Relaxed surfaces of Sr2Nb2O7 (P21)

Miller indices refer to the conventional cell with roughly a = 7.9 Å, b = 5.7 Å, c = 13.6 Å, beta = 98.4°. A slab's termination, or an adsorbate's site, needn't be the most stable one. Unless it was free, the lattice is the bulk crystal's, which may come from another functional.

A (001) slab (8 Nb, 28 O and 8 Sr atoms), relaxed in r2SCAN:
44
Lattice="5.7243 0 0 0 7.8903 0 0 0 26.9979" pbc="T T F"
O 5.498 4.075 7.818
O 5.498 7.761 7.818
O 2.654 0.144 8.122
Sr 1.038 1.973 8.061
O 2.653 3.802 8.123
Sr 1.272 5.918 8.615
Nb 4.18 0.014 9.075
Nb 4.18 3.933 9.075
O 4.607 1.972 9.433
O 4.054 5.918 9.42
O 0.375 4.248 10.56
O 0.374 7.588 10.56
O 3.235 0.109 10.988
O 3.235 3.836 10.988
Nb 1.55 3.965 11.965
Sr 4.437 5.918 12.002
Nb 1.55 7.871 11.965
O 1.376 1.973 12.11
Sr 4.427 1.972 12.14
O 1.911 5.918 12.263
O 0.102 4.127 13.317
O 0.103 7.709 13.317
O 2.965 0.182 13.68
O 2.964 3.764 13.681
O 4.773 1.973 14.735
Sr 1.565 5.918 14.858
O 4.238 5.918 14.888
Nb 4.412 0.019 15.033
Sr 1.574 1.972 14.996
Nb 4.412 3.925 15.033
O 0.373 4.054 16.01
O 0.373 7.781 16.009
O 3.236 0.303 16.438
O 3.237 3.642 16.438
O 1.192 1.973 17.578
O 1.745 5.918 17.565
Nb 1.318 3.957 17.923
Nb 1.318 7.877 17.923
Sr 4.135 1.972 18.383
O 5.515 4.088 18.875
Sr 3.9 5.917 18.937
O 5.516 7.747 18.876
O 2.636 0.129 19.18
O 2.636 3.816 19.18

A (11-1) slab (24 Nb, 84 O and 24 Sr atoms), relaxed in r2SCAN with the first 49 atoms held:
132
Lattice="9.748 0 0 4.7888 13.9004 0 0 0 28.6834" pbc="T T F"
O 4.129 9.342 11.922
O 6.339 10.985 12.011
Sr 9.116 7.734 12.186
O 11.337 10.546 12.206
O 11.608 7.655 12.287
O 6.641 8.073 12.366
O 7.123 3.979 12.519
Nb 10.47 12.111 12.633
O 4.46 2.92 12.673
O 9.448 2.485 12.883
Sr 7.241 1.306 13.036
O 4.683 0.197 13.216
Nb 5.684 9.399 13.189
O 2.174 1.307 13.314
Nb 8.944 4.47 13.251
O 14.343 13.721 13.316
Sr 7.162 12.641 13.703
Sr 5.836 6.024 13.821
O 8.307 6.07 13.944
O 11.84 12.774 13.944
Nb 3.964 1.825 14.065
O 3.415 5.711 14.134
O 4.398 11.082 14.129
O 9.355 11.556 14.15
O 10.606 4.49 14.375
O 4.864 8.301 14.44
O 9.654 8.695 14.387
Sr 12.154 8.628 14.526
O 7.04 10.05 14.541
Nb 13.633 12.698 14.844
O 5.645 1.907 15.159
O 8.078 3.528 15.184
Sr 10.44 2.014 15.252
O 3.046 3.08 15.262
Nb 8.856 9.945 15.414
Nb 2.42 5.079 15.5
O 3.265 0.423 15.747
O 8.138 0.801 15.654
O 5.561 13.141 15.848
O 11.375 6.694 16.013
Sr 10.348 13.091 15.976
O 6.358 6.358 16.248
Nb 7.195 2.393 16.331
Sr 8.914 6.381 16.33
O 10.516 10.5 16.408
O 12.725 12.143 16.497
Sr 5.755 8.892 16.673
O 7.976 11.704 16.693
O 8.246 8.813 16.774
O 3.92 10.317 6.942
O 9.234 8.366 7.244
Sr 4.056 7.843 7.273
O 3.862 5.431 7.494
O 2.162 2.852 7.582
O 6.344 8.245 8.088
O 13.355 13.236 8.213
Sr 0.924 0.984 8.434
Nb 3.962 11.409 8.369
Nb 3.046 4.153 8.506
O 8.343 2.166 8.585
Nb 8.129 8.557 8.59
O 5.929 0.137 8.777
Sr 10.245 11.601 9.242
O 7.65 13.168 9.151
Sr 9.101 4.832 9.328
O 8.056 10.38 9.349
Nb 7.444 0.875 9.502
O 1.778 5.05 9.488
O 5.482 11.402 9.451
O 3.345 7.911 9.625
O 12.507 10.777 9.634
O 4.242 3.366 9.847
O 6.706 4.823 9.752
O 8.268 7.175 9.846
O 10.425 9.047 10.141
Sr 5.67 7.257 10.268
Nb 7.203 11.823 10.356
Sr 4.142 0.9 10.622
O 1.602 2.177 10.574
O 9.026 0.525 10.738
O 6.47 2.006 10.754
Nb 12.087 8.836 10.883
Nb 5.787 3.947 11.003
O 11.39 13.167 11.306
O 8.92 12.009 11.37
O 6.52 13.449 11.411
O 4.855 5.463 11.635
Sr 13.698 11.902 11.64
O 9.661 5.18 11.728
Nb 0.77 1.182 11.854
Sr 2.433 5.099 11.893
O 3.319 9.262 16.908
O 3.748 5.155 17.068
Nb 7.177 13.332 17.077
O 6.039 3.671 17.236
O 10.839 4.123 17.196
Sr 3.91 2.431 17.455
O 1.363 1.378 17.599
Nb 5.567 5.54 17.667
Nb 12.044 10.569 17.717
O 6.049 1.018 17.806
O 8.541 2.553 17.807
Sr 13.551 13.894 18.185
Sr 12.207 7.209 18.349
O 3.594 0.1 18.406
O 7.488 5.601 18.496
O 5.021 7.172 18.484
Nb 10.434 2.881 18.628
O 10.567 12.011 18.623
O 6.057 12.659 18.701
Sr 8.995 9.843 18.844
O 9.743 7.252 18.878
O 11.355 9.443 18.984
O 13.392 11.299 19.104
Nb 10.323 13.717 19.384
O 2.494 3.105 19.559
O 6.349 9.699 19.601
O 5.283 4.439 19.665
Nb 8.743 6.013 19.778
Nb 5.397 11.298 19.803
O 9.825 1.625 19.93
Sr 7.372 2.764 19.945
O 9.536 4.313 19.968
O 7.144 0.361 20.087
Sr 2.133 0.408 20.586
Nb 3.613 4.388 20.563
O 3.217 6.202 20.588
Sr 5.519 7.424 20.735
O 9.255 13.848 20.851
O 7.762 6.719 21.142
O 5.685 12.089 21.367
O 3.926 3.786 22.166

A (012) slab (24 Nb, 84 O and 24 Sr atoms), relaxed in r2SCAN with the first 48 atoms held:
132
Lattice="7.8903 0 0 -1.974 17.6698 0 0 0 28.4254" pbc="T T F"
Sr 3.921 16.405 12.005
O -0.104 9.088 12.06
O 4.044 9.061 12.064
Sr 5.914 7.426 12.193
Sr 1.977 7.526 12.279
O 0.163 5.634 12.536
O 3.783 5.655 12.549
Sr 1.995 12.55 12.483
Sr 5.915 12.914 12.49
Sr 5.914 3.452 12.571
Sr 1.976 3.553 12.655
O 4.197 1.207 12.86
O 7.643 1.259 12.859
O 6.04 15.479 13.097
O 1.829 15.592 13.115
O 4.087 11.585 13.464
O -0.124 11.62 13.573
O 1.976 9.703 13.759
Nb -0.012 9.843 13.998
Nb 3.966 9.869 14.009
O 5.917 9.364 14.109
O 5.917 5.702 14.3
O -0.163 3.501 14.48
O 4.108 3.486 14.461
Nb 0.019 5.768 14.496
Nb 3.923 5.776 14.512
O 0.248 7.593 14.489
O 3.693 7.601 14.541
O 1.971 5.305 14.581
Nb -0.019 1.545 14.662
Nb 3.968 1.529 14.656
O 1.973 1.75 14.696
O 2.064 13.461 14.875
Nb 1.95 15.329 14.896
Nb 5.928 15.345 14.919
O 5.815 13.493 14.973
O 3.941 15.603 15.02
O 5.919 1.536 15.132
O 0 15.311 15.41
O -1.87 17.378 15.354
O 1.872 17.378 15.381
O 0.102 10.088 15.834
O 3.853 10.189 15.849
Sr 0.002 12.632 16.007
O -0.104 5.38 16.42
O 4.044 5.352 16.425
Sr 3.921 12.697 16.365
Sr 5.914 3.718 16.553
O 4.001 12.495 7.787
O -0.041 12.556 7.763
Sr 5.936 11.166 8.04
Sr 1.981 11.229 8.071
O 0.069 9.049 8.207
O 3.86 9.077 8.216
Sr 5.931 16.692 8.271
O -0.059 5.41 8.444
O 4.001 5.396 8.432
Sr 1.982 7.201 8.418
Sr 5.913 7.239 8.437
Sr 1.995 16.286 8.454
O 3.823 1.108 8.593
O 0.097 1.373 8.635
O 4.122 15.287 8.668
O -0.147 15.367 8.926
O 1.981 13.569 9.271
Nb -0.016 13.538 9.428
Nb 3.982 13.562 9.398
O 5.924 13.075 9.65
O 5.915 9.476 9.983
Nb 0.024 9.421 10.134
O 0.319 11.245 10.075
O 3.604 11.248 10.141
Nb 3.952 5.256 10.237
O 1.966 8.933 10.192
Nb 3.922 9.43 10.151
Nb -0.01 5.276 10.251
O -0.263 7.246 10.284
O 4.196 7.24 10.265
Nb -0.014 1.428 10.412
Nb 3.921 1.351 10.359
O 1.97 5.585 10.399
O 2.068 17.119 10.625
O 5.796 17.191 10.571
O 5.892 1.608 10.665
O 5.914 5.197 10.65
O 3.804 3.395 10.83
O 1.977 1.327 10.925
O 0.126 3.421 10.9
O 0.098 13.785 11.318
O 3.874 13.909 11.295
Sr -0.025 16.349 11.65
Sr 1.983 8.395 16.502
Sr 1.957 3.966 16.676
Sr 5.905 9.022 16.726
O 3.731 1.94 16.9
O 0.218 1.952 16.902
Sr -0.01 17.432 17.025
Sr 3.934 17.366 16.966
O 2.225 15.222 17.229
O 5.668 15.262 17.211
O 6.038 11.686 17.505
O 1.82 11.978 17.576
O -0.064 7.947 17.969
O 4.02 7.892 18.033
O 1.964 5.958 18.193
O 5.938 5.753 18.413
Nb 3.993 6.049 18.591
Nb -0.01 6.135 18.606
O 5.927 1.925 18.736
Nb 0.038 2.003 18.727
Nb 3.899 1.988 18.721
O 3.868 3.84 18.818
O 2.034 17.583 18.84
O 5.902 17.591 18.845
O 0.101 3.845 18.854
Nb 1.966 15.574 18.993
Nb 5.842 15.572 18.994
O 0.024 15.752 18.974
O 1.987 1.79 19.119
Nb 5.876 11.947 19.306
O 3.963 12.131 19.278
Nb 1.902 12.025 19.373
O 3.965 15.747 19.366
O -0.009 11.823 19.67
O 6.036 13.863 19.806
O 1.918 13.912 19.94
Sr 0.03 9.143 20.139
O 5.804 10.219 20.111
O 2.106 10.287 20.157
O 3.901 6.463 20.324
O 0.059 6.689 20.305
Sr 3.925 8.844 20.294

A (100) slab (16 Nb, 56 O and 16 Sr atoms), relaxed in r2SCAN:
88
Lattice="5.7243 0 0 0 13.6033 0 0 0 30.6372" pbc="T T F"
O 4.19 12.455 7.134
O 0.155 9.786 7.343
Nb 4.382 10.827 7.85
O 2.77 9.944 8.043
O 2.46 7.014 8.06
Nb 1.214 8.312 8.299
O 5.545 7.132 8.381
Sr 0.981 4.943 8.609
O 4.813 3.123 8.865
Sr 4.485 0.528 9.065
O 1.324 0.358 9.315
O 4.77 11.42 9.598
Sr 1.579 11.39 9.865
O 1.334 8.78 10.097
O 2.758 4.74 10.258
Sr 3.955 7.103 10.277
Nb 4.26 3.669 10.545
O 5.464 5.13 10.666
O 3.244 1.885 10.829
Nb 1.519 0.943 11.065
O 3.045 12.842 11.242
O 0.337 2.373 11.253
O 0.125 13.193 11.6
O 3.17 10.124 11.659
Nb 4.385 11.506 11.747
O 0.381 10.58 11.89
O 2.417 7.23 12.198
Nb 1.278 8.714 12.209
O 5.411 7.884 12.282
Sr 1.378 4.859 12.514
O 3.998 3.75 12.711
Sr 4.428 1.173 13.062
O 1.924 0.926 13.168
O 4.233 11.931 13.607
Sr 1.55 12.004 13.617
O 1.719 9.284 13.999
Sr 3.899 7.667 14.228
O 5.457 5.615 14.305
O 0.329 2.872 14.542
Nb 4.191 4.28 14.552
O 2.726 5.38 14.634
Nb 1.521 1.517 14.956
O 3.23 2.492 15.045
O 0.091 0.17 15.098
O 2.953 13.433 15.539
O 0.368 11.111 15.592
Nb 4.383 12.086 15.681
O 5.588 8.223 16.004
Nb 1.328 9.323 16.085
O 3.191 10.731 16.095
O 2.594 7.988 16.333
Sr 1.037 5.936 16.409
O 4.581 4.32 16.639
Sr 4.413 1.599 17.02
O 1.371 1.672 17.03
O 4.787 12.677 17.469
Sr 1.566 12.431 17.575
O 1.135 9.853 17.926
Sr 4.24 8.744 18.123
Nb 4.14 4.889 18.428
O 2.549 5.72 18.355
O 5.279 6.374 18.44
O 3.243 3.023 18.747
Nb 1.523 2.097 18.89
O 2.987 0.41 19.038
O 0.308 3.48 18.978
O 0.183 0.761 19.395
O 3.199 11.23 19.384
Nb 4.381 12.66 19.572
O 0.382 11.719 19.808
O 2.602 8.473 19.972
Nb 1.397 9.935 20.092
Sr 1.093 6.5 20.361
O 5.62 8.863 20.379
O 4.196 4.823 20.54
Sr 4.441 2.213 20.772
O 1.908 2.183 21.039
O 4.187 13.245 21.322
Sr 1.623 13.075 21.572
O 1.951 10.481 21.772
Sr 3.843 8.66 22.028
Nb 4.076 5.292 22.338
O 2.683 6.471 22.256
O 5.632 3.66 22.594
O 5.322 6.589 22.577
Nb 1.52 2.776 22.788
O 3.018 3.818 23.294
O 1.328 1.148 23.503

A (012) slab (24 Nb, 84 O and 24 Sr atoms), relaxed in r2SCAN with the first 47 atoms held:
132
Lattice="7.8903 0 0 -1.974 17.6698 0 0 0 28.2766" pbc="T T F"
Sr 1.977 3.818 11.856
O 0.163 1.925 12.113
O 3.783 1.946 12.126
Sr 1.995 8.841 12.06
Sr 5.915 9.205 12.067
Sr 3.94 17.413 12.148
Sr 0.002 17.514 12.232
O 2.223 15.168 12.437
O 5.669 15.22 12.436
O 6.04 11.77 12.674
O 1.829 11.883 12.692
O 4.087 7.876 13.041
O -0.124 7.912 13.15
O 1.976 5.994 13.336
Nb -0.012 6.135 13.575
Nb 3.966 6.16 13.586
O 5.917 5.655 13.686
O 5.917 1.993 13.877
O 2.134 17.447 14.038
Nb 0.019 2.059 14.074
Nb 3.923 2.067 14.089
O 0.248 3.884 14.067
O 3.693 3.892 14.118
O 5.753 17.462 14.057
O 1.971 1.596 14.158
Nb 1.994 15.49 14.233
Nb 5.897 15.506 14.239
O -0.001 15.711 14.273
O 2.064 9.752 14.453
O 5.815 9.784 14.55
Nb 1.95 11.621 14.473
Nb 5.928 11.636 14.497
O 3.941 11.894 14.597
O 3.945 15.497 14.709
O 6.021 13.669 14.931
O 0 11.603 14.988
O 1.872 13.669 14.959
O 0.102 6.379 15.411
O 3.853 6.48 15.427
Sr 0.002 8.923 15.584
Sr 3.921 8.988 15.942
O 4.044 1.644 16.002
O -0.104 1.671 15.998
Sr 5.914 0.009 16.13
Sr 1.977 0.109 16.216
Sr 1.995 5.132 16.42
Sr 5.915 5.496 16.427
O 0.039 5.148 7.907
O 3.899 5.174 7.921
O 4.034 1.742 8.041
Sr 1.979 3.558 8.047
Sr 5.908 3.624 8.02
Sr 5.907 12.676 7.981
O -0.092 1.763 8.051
O -0.108 11.238 8.137
O 4.053 11.193 8.084
Sr 1.983 12.413 8.103
O 1.877 15.001 8.122
O 6.006 15.148 8.14
O 1.974 9.729 8.982
O 5.917 9.486 9.276
Nb 0.011 9.691 9.266
Nb 3.949 9.706 9.278
O 0.145 7.718 9.538
Nb 0.006 5.791 9.64
O 3.793 7.732 9.602
O 5.916 5.643 9.7
Nb 3.936 5.797 9.663
Nb -0.017 1.606 9.847
Nb 3.958 1.587 9.837
O 1.967 5.415 9.837
Nb 1.96 15.321 9.865
Nb 5.919 15.372 9.896
O 1.972 1.757 9.997
O 4.082 3.542 9.959
O -0.14 3.553 9.98
O 2.024 13.403 10.232
O 5.851 13.438 10.203
O 3.933 15.437 10.234
O 5.916 1.535 10.275
O -1.899 17.328 10.422
O 1.891 17.311 10.389
O 0.001 15.299 10.463
O 0.094 10.279 10.972
O 3.86 10.34 10.976
Sr -0.016 12.994 11.535
O -0.081 5.516 11.662
O 4.016 5.472 11.673
Sr 3.935 13.065 11.742
Sr 5.913 3.797 11.773
Sr 3.917 13.691 16.444
Sr -0.016 13.837 16.633
O 1.833 15.763 16.586
O 6.069 15.785 16.595
O 2.402 11.407 16.732
O 5.538 11.508 16.744
O 6.05 7.979 17.188
O 1.834 8.077 17.202
O -0.056 4.396 17.635
O 1.968 2.324 17.692
O 4.018 4.346 17.697
O 5.933 2.243 17.883
Nb 3.974 2.468 18.046
Nb -0.012 2.535 18.073
O 0.014 11.429 18.16
O 3.961 15.608 18.296
O -0.011 0.306 18.402
O 3.987 0.26 18.355
Nb 1.873 11.54 18.481
Nb 1.992 16.151 18.522
Nb 5.917 16.194 18.538
Nb 5.829 11.572 18.55
O 0.004 15.794 18.553
O 1.739 13.388 18.906
Nb 1.909 8.137 19.008
Nb 5.878 8.129 19.006
O 3.964 8.27 18.956
O 3.972 11.899 19.012
O 6.238 13.346 19.025
O 0.009 7.971 19.337
O 1.949 10.004 19.632
O 6.025 9.99 19.614
O 3.877 2.693 19.829
O 0.071 2.913 19.835
O 2.113 6.403 19.784
O 5.813 6.427 19.85
Sr 0.016 5.313 19.888
Sr 3.96 5.018 20.033
Sr 3.957 14.076 20.203
O 2.086 15.626 20.345
O 5.829 15.644 20.347
Sr 0.016 14.434 20.5

A (211) slab (32 Nb, 112 O and 32 Sr atoms), relaxed in r2SCAN with the first 68 atoms held:
176
Lattice="13.9042 0 0 3.5931 14.3145 0 0 0 27.7156" pbc="T T F"
O 3.789 11.347 11.665
Sr 5.062 7.362 11.84
O 15.107 12.479 11.753
O 13.584 4.462 11.864
Sr 11.838 7.046 11.886
O 12.97 9.944 11.892
O 10.343 11.281 11.939
Sr 2.32 2.608 12.127
O 6.12 9.766 12.096
O 4.534 0.96 12.249
Sr 9.276 2.73 12.178
Nb 5.836 2.823 12.205
Nb 12.759 2.849 12.182
O 6.944 4.292 12.22
O 11.674 0.846 12.491
Sr 8.54 9.301 12.546
O 14.235 7.2 12.585
Nb 7.05 13.672 12.644
O 7.349 7.053 12.734
Sr 15.288 9.528 12.745
Nb 14.021 13.644 12.674
Sr 3.555 13.753 12.707
Sr 10.513 13.875 12.757
O 9.508 5.245 12.917
Nb 11.782 10.511 13.125
O 2.153 5.123 13.163
Nb 4.842 10.526 13.163
O 12.526 12.482 13.192
O 4.352 3.42 13.349
O 3.756 9.024 13.269
O 5.707 12.412 13.332
O 10.863 8.898 13.361
O 11.402 3.342 13.512
O 13.984 2.129 13.599
O 6.644 1.926 13.809
O 9.133 0.773 13.907
O 4.743 6.255 14.064
O 2.363 0.659 14.153
O 11.895 6.1 14.205
O 8.269 13.301 14.19
O 3.186 11.557 14.415
O 14.834 13.323 14.483
Nb 3.592 4.925 14.571
Nb 10.57 4.942 14.601
O 12.98 10.241 14.72
O 10.393 11.373 14.807
O 8.871 3.356 14.919
Sr 7.125 5.94 14.941
Sr 14.252 6.256 14.894
O 8.257 8.838 14.946
O 5.63 10.175 14.993
Sr 11.511 1.502 15.181
Sr 4.562 1.624 15.233
Nb 8.046 1.743 15.236
O 15.311 8.66 15.15
Nb 1.122 1.717 15.259
O 2.23 3.186 15.274
O 17.318 14.168 15.303
O 10.554 14.055 15.545
O 9.521 6.094 15.639
Sr 3.827 8.195 15.6
Nb 9.308 12.538 15.728
Nb 16.241 12.566 15.698
O 2.635 5.947 15.789
Sr 10.575 8.422 15.799
Sr 12.746 12.647 15.761
Sr 5.799 12.769 15.811
O 4.795 4.139 15.972
O 14 7.637 7.483
O 7.37 7.147 7.698
O 2.213 4.322 7.81
O 11.572 2.665 8.035
O 14.039 1.118 8.209
O 5.026 4.837 8.294
O 6.755 1.19 8.505
O 11.719 5.278 8.455
Nb 5.936 6.542 8.608
Nb 12.921 6.805 8.65
O 12.771 13.695 8.58
Sr 13.924 3.424 8.676
Sr 2.371 8.361 8.825
Sr 9.485 8.397 8.814
O 15.239 12.225 8.814
O 8.424 12.288 8.755
Sr 11.594 0.285 8.932
O 3.8 10.649 8.912
O 5.897 13.538 8.859
O 4.741 7.826 9.041
O 10.811 10.644 9.007
Nb 3.342 3.813 9.095
Sr 6.996 3.456 9.223
Nb 10.536 3.647 9.15
O 2.68 2.048 9.335
O 9.235 2.238 9.292
Sr 4.607 0.279 9.508
O 11.87 8.009 9.494
Nb 1.104 0.362 9.571
Nb 8.062 0.393 9.568
Sr 6.199 11.243 9.742
Sr 13.15 11.276 9.681
O 14.138 6.21 9.933
O 9.018 4.788 10.008
Nb 9.534 11.518 9.976
Nb 16.503 11.506 9.971
O 17.214 13.505 10.142
O 8.372 9.989 10.181
O 6.676 6.161 10.281
O 15.39 9.991 10.316
O 10.445 13.391 10.283
O 4.895 3.187 10.515
O 2.363 4.526 10.505
O 13.87 1.964 10.838
O 11.348 3.285 10.762
O 9.438 7.365 11.034
O 2.644 7.23 11.09
O 9.355 0.094 11.235
O 7.139 1.756 11.18
O 7.831 12.588 11.388
O 2.059 0.162 11.467
Nb 8.338 5.986 11.557
Nb 15.293 6.025 11.613
Nb 7.047 9.434 16.076
Nb 13.994 9.433 16.147
O 11.256 4.008 16.179
O 12.97 7.895 16.31
O 13.526 2.365 16.377
O 7.859 11.236 16.403
O 6.761 2.271 16.506
O 6.101 7.877 16.472
O 14.782 11.406 16.49
O 1.98 0.905 16.842
O 9.256 0.952 16.759
O 8.128 13.771 16.835
O 14.013 5.306 17.131
O 3.614 11.836 17.123
O 7.114 5.225 17.398
O 12.039 10.08 17.361
O 15.354 13.916 17.386
Nb 12.908 3.918 17.715
Nb 5.924 3.796 17.812
Sr 2.485 4.157 17.802
O 10.385 12.315 17.759
O 4.413 2.132 17.862
Sr 9.556 4.894 17.867
O 8.065 9.089 17.854
O 14.667 9.177 18.019
O 3.608 7.904 18.101
Nb 10.54 0.785 18.174
Sr 6.652 0.584 18.342
O 10.436 7.448 18.294
Nb 3.411 0.617 18.448
O 5.763 13.041 18.407
O 11.542 2.265 18.524
Sr 14.041 0.889 18.641
O 4.698 4.846 18.744
Sr 5.831 6.977 18.747
Sr 13.107 7.049 18.652
Nb 11.277 10.978 18.74
O 11.828 5.018 18.761
O 14.182 3.287 18.854
Sr 7.791 11.75 18.927
Nb 4.387 11.78 18.905
O 6.975 2.915 19.018
Nb 2.261 8.669 19.066
Nb 9.13 8.357 19.17
Sr 14.974 12.032 19.225
O 5.688 10.532 19.338
O 8.266 14.038 19.502
O 2.268 1.337 19.607
O 13.517 14.199 19.575
O 2.844 10.359 19.658
O 12.627 11.542 19.729
O 9.927 10.039 19.819
O 3.336 12.985 19.832
O 8.063 7.235 20.049
O 15.298 7.484 20.098

A (10-1) slab (16 Nb, 56 O and 16 Sr atoms), relaxed in r2SCAN:
88
Lattice="5.7243 0 0 0 14.7022 0 0 0 30.2021" pbc="T T F"
O 1.176 1.753 7.634
O 4.857 6.304 7.703
Sr 1.027 7.73 8.409
O 3.32 3.876 8.54
Nb 1.639 3.093 8.729
O 2.464 9.712 9.041
Sr 1.536 14.422 9.136
Nb 4.324 5.631 9.277
O 4.148 14.586 9.254
O 0.23 4.136 9.352
O 5.556 9.666 9.391
O 2.748 6.576 9.684
Nb 1.222 10.705 9.935
O 0.206 12.461 9.968
O 1.946 1.98 10.216
O 5.466 6.757 10.282
O 2.897 12.244 10.25
Sr 4.47 2.176 10.38
Nb 4.286 13.411 10.663
Sr 3.955 8.644 10.94
O 3.923 4.493 11.311
O 0.21 0.175 11.358
Sr 1.409 5.675 11.737
O 1.408 10.24 11.719
O 2.984 14.539 11.698
Nb 1.536 1.378 12.233
O 0.287 2.747 12.414
O 3.2 2.259 12.666
O 2.425 7.792 12.669
Sr 1.529 12.662 12.735
O 4.706 12.691 12.668
Nb 4.177 4.056 13.141
O 5.424 8.312 13.06
Nb 1.288 9.056 13.463
O 5.473 5.292 13.608
O 3.164 10.469 13.72
O 2.731 4.964 13.813
Sr 4.414 0.403 13.869
O 1.345 0.474 13.898
O 0.377 10.812 14.181
Nb 4.364 11.702 14.311
Sr 3.912 7.108 14.626
O 4.572 2.955 14.93
O 2.976 13.005 14.862
O 1.709 8.572 15.272
O 0.114 13.225 15.34
Sr 1.05 4.419 15.576
Nb 1.502 14.527 15.892
O 3.239 0.716 16.021
Sr 1.552 11.124 16.333
O 4.207 11.053 16.304
O 5.593 6.563 16.389
O 0.302 1.058 16.482
O 2.611 6.235 16.594
Nb 4.151 2.471 16.739
O 2.562 3.215 17.142
Nb 1.314 7.471 17.061
O 5.288 3.735 17.533
O 0.338 9.268 17.536
O 1.844 13.538 17.534
Sr 4.391 13.567 17.467
O 3.149 8.78 17.788
Nb 4.398 10.149 17.969
O 4.27 1.287 18.483
Sr 4.271 5.852 18.465
O 0.122 11.691 18.504
O 3.072 11.352 18.844
O 1.061 7.034 18.891
Sr 1.093 2.883 19.262
Nb 1.424 12.818 19.539
Sr 1.608 9.351 19.822
O 2.604 4.771 19.92
O 4.808 9.547 19.986
O 0.035 13.986 19.952
O 3.069 13.769 20.234
Nb 4.084 0.822 20.267
O 5.61 4.951 20.518
O 2.693 1.861 20.811
O 3.092 7.391 20.85
Nb 1.461 5.896 20.925
O 1.286 11.643 20.948
Sr 4.398 11.807 21.067
O 5.326 1.815 21.161
Nb 4.501 8.434 21.473
O 0.457 7.651 21.662
Sr 3.89 3.797 21.793
O 1.995 5.223 22.499
O 4.038 9.774 22.568
